Relaxed surfaces of Sr4Ni3O10 (P21/c)

Miller indices refer to the conventional cell with roughly a = 6.8 Å, b = 12.4 Å, c = 5.4 Å, beta = 112.3°. A slab's termination, or an adsorbate's site, needn't be the most stable one. Unless it was free, the lattice is the bulk crystal's, which may come from another functional.

A (010) slab with H added as an adsorbate (1 H, 6 Ni, 20 O and 8 Sr atoms, net moment 1 μB), relaxed in r2SCAN with the first 11 atoms held:
35
Lattice="5.3714 0 0 -2.5705 6.2659 0 0 0 27.1875" pbc="T T F"
O -1.653 4.64 6.454
O 2.533 0.374 7.438
Sr -0.06 0.451 7.406
Ni -0.204 4.677 7.439
O 0.018 2.914 7.513
Sr 2.681 2.989 8.04
O 1.327 4.985 8.675
O -1.135 4.971 8.937
Ni 2.71 0.009 9.254
O 3.954 1.315 9.596
O 1.52 1.333 9.835
Sr 0.125 3.279 10.648
Sr 2.856 5.833 10.977
Ni 2.828 1.566 11.142
O 2.794 3.396 11.068
O 0.248 5.856 11.091
O 4.457 1.539 12.077
O 1.767 1.521 12.621
Ni 0.146 1.562 13.566
O 0.11 3.386 13.632
O 2.932 5.856 13.597
Sr 0.181 5.819 13.719
Sr 2.817 3.305 13.938
O 4.211 1.344 14.881
O 1.288 1.302 15.113
Ni 2.806 6.237 15.446
O 1.492 4.961 15.69
O -1.415 4.894 16.048
Sr 0.045 2.987 16.629
Sr 2.657 0.28 17.247
O -0.145 0.363 17.257
Ni 2.53 4.716 17.354
O 2.779 2.832 17.638
O 1.05 4.612 18.338
H 2.421 2.895 18.54

A (010) slab with H added as an adsorbate (1 H, 6 Ni, 20 O and 8 Sr atoms, net moment 1 μB), relaxed in r2SCAN with the first 11 atoms held:
35
Lattice="5.3714 0 0 -2.5705 6.2659 0 0 0 27.1875" pbc="T T F"
O -1.653 4.64 6.454
O 2.533 0.374 7.438
Sr -0.06 0.451 7.406
Ni -0.204 4.677 7.439
O 0.018 2.914 7.513
Sr 2.681 2.989 8.04
O 1.327 4.985 8.675
O -1.135 4.971 8.937
Ni 2.71 0.009 9.254
O 3.954 1.315 9.596
O 1.52 1.333 9.835
Sr 0.126 3.281 10.629
O 2.799 3.398 11.028
Sr 2.852 5.827 10.974
Ni 2.831 1.575 11.139
O 0.244 5.857 11.094
O 4.467 1.549 12.066
O 1.78 1.563 12.627
Ni 0.148 1.564 13.557
O 2.928 5.853 13.593
O 0.104 3.385 13.68
Sr 0.182 5.825 13.692
Sr 2.797 3.305 14.048
O 4.217 1.34 14.871
O 1.289 1.293 15.092
Ni 2.804 6.255 15.446
O 1.454 5.028 15.723
O -1.411 4.931 16.038
Sr 0.044 2.999 16.562
Sr 2.683 0.489 17.171
O -0.104 0.366 17.271
O 2.814 2.89 17.318
Ni 2.605 4.676 17.312
O 1.042 4.645 18.398
H 1.241 4.212 19.231

A (010) slab (6 Ni, 20 O and 8 Sr atoms), relaxed in r2SCAN with the first 11 atoms held:
34
Lattice="5.3714 0 0 -2.5705 6.2659 0 0 0 27.1875" pbc="T T F"
O -1.653 4.64 6.454
O 2.533 0.374 7.438
Sr -0.06 0.451 7.406
Ni -0.204 4.677 7.439
O 0.018 2.914 7.513
Sr 2.681 2.989 8.04
O 1.327 4.985 8.675
O -1.135 4.971 8.937
Ni 2.71 0.009 9.254
O 3.954 1.315 9.596
O 1.52 1.333 9.835
Sr 0.133 3.286 10.631
O 2.801 3.399 11.026
Sr 2.849 5.828 10.973
Ni 2.833 1.576 11.137
O 0.244 5.859 11.098
O 4.47 1.555 12.056
O 1.783 1.555 12.626
Ni 0.144 1.577 13.548
O 2.928 5.862 13.588
O 0.113 3.402 13.652
Sr 0.162 5.83 13.712
Sr 2.814 3.29 14.051
O 4.203 1.338 14.849
O 1.265 1.316 15.091
Ni 0.019 0.01 15.432
O 1.545 4.972 15.749
O -1.365 4.983 16.01
Sr -0.01 2.989 16.651
O 5.212 0.376 17.249
O 2.7 2.915 17.187
Ni 2.474 4.676 17.249
Sr 2.619 0.45 17.284
O 1.026 4.64 18.235
